Relaxed point defects in In2MgCu2S5 (C2221)

Each is one defect in a periodic cell, named by the atoms that it adds and removes. Nearby atoms may have rearranged, and its site needn't be the most stable one. Unless it was free, the lattice is the bulk crystal's, which may come from another functional.

Cu in place of one Mg atom (Cu17In16Mg7S40, charge -1), relaxed in r2SCAN:
80
Lattice="0 11.1284 0 0 5.5642 -11.0952 -13.928 2.7821 5.5476" pbc="T T T"
S -2.777 9.725 -9.851
S -2.765 15.292 -9.864
S -0.002 7.1 -9.712
S 0.001 12.662 -9.715
In -1.399 5.568 -8.323
In -4.188 8.376 -8.268
Mg -6.961 11.076 -8.27
In -1.39 11.121 -8.331
In -4.147 13.905 -8.32
Mg -6.973 16.746 -8.277
S -8.412 12.575 -6.999
S -0.003 4.021 -6.943
S -8.343 7.095 -6.941
S 0.001 9.583 -6.938
S -5.521 15.367 -6.866
S -2.765 6.949 -6.782
S -5.591 9.738 -6.796
S -2.765 12.51 -6.785
In -12.537 8.343 -5.552
Cu -6.965 8.342 -5.551
Cu -1.385 8.344 -5.55
Cu -4.173 11.093 -5.595
In -12.523 13.909 -5.552
Cu -1.383 13.907 -5.552
In -9.746 16.746 -5.583
Cu -4.172 5.59 -5.508
In -9.747 11.07 -5.52
Mg -6.972 13.907 -5.55
S -2.764 4.174 -4.315
S -5.59 6.944 -4.305
S -2.767 9.737 -4.319
S 0 7.102 -4.163
S -8.342 9.593 -4.16
S -5.522 12.445 -4.234
S -0.004 12.662 -4.161
S -8.413 15.241 -4.103
S -11.162 6.956 -4.01
S -11.157 12.506 -4.018
Mg -6.958 5.606 -2.828
In -1.39 5.564 -2.77
In -4.188 8.308 -2.835
Cu -9.736 8.37 -2.809
Cu -12.538 11.122 -2.777
Mg -6.974 11.068 -2.82
In -1.396 11.114 -2.778
Cu -9.773 13.903 -2.779
In -4.148 13.908 -2.782
Cu -12.54 16.689 -2.782
S -11.155 9.729 -1.545
S -8.389 12.564 -1.474
S -11.164 15.296 -1.539
S 0.001 4.024 -1.385
S -8.4 7.03 -1.449
S 0 9.584 -1.39
S -5.535 4.254 -1.346
S -5.519 9.79 -1.328
S -2.775 6.96 -1.249
S -2.763 12.521 -1.239
Cu -1.385 2.785 0.003
In -9.779 5.563 -0.003
Cu -4.15 5.56 -0.005
In -12.546 8.345 -0.008
Mg -6.956 8.344 0.014
Cu -1.384 8.338 -0.009
In -9.782 11.125 -0.003
Cu -4.152 11.124 -0.005
In -12.544 13.905 0.001
Mg -6.956 13.904 -0.016
S -5.536 6.863 1.342
S -5.518 12.457 1.322
S -8.404 4.091 1.443
S -11.165 6.955 1.533
S -8.389 9.687 1.469
S -11.155 12.521 1.539
Cu -9.745 2.754 2.805
Cu -12.544 5.561 2.772
Cu -9.773 8.348 2.773
Cu -12.539 11.125 2.768
S -11.166 4.17 4.004
S -11.156 9.746 4.01
